Relaxed crystal structures

Cs2ZrTe3 (C2/m), relaxed in PBE:
{"group": "C2/m", "cell": {"a": 16.088, "b": 8.15, "c": 11.397, "beta": 123.85}, "sites": [["Cs", "4i", 0.0871, 0.5, 0.3702], ["Cs", "4i", 0.3237, 0.5, 0.1901], ["Zr", "4i", 0.1187, 0, 0.179], ["Te", "4i", 0.3032, 0, 0.2254], ["Te", "4i", 0.121, 0, 0.4178], ["Te", "4g", 0, 0.2591, 0]]}

Cs2HfTe3 (C2/c), no spin, relaxed in PBE:
{"group": "C2/c", "cell": {"a": 14.205, "b": 10.195, "c": 7.742, "beta": 93.24}, "sites": [["Cs", "8f", 0.1543, 0.1657, 0.2207], ["Hf", "4e", 0, 0.5807, 0.25], ["Te", "4e", 0, 0.8454, 0.25], ["Te", "8f", 0.1375, 0.4846, 0.501]]}
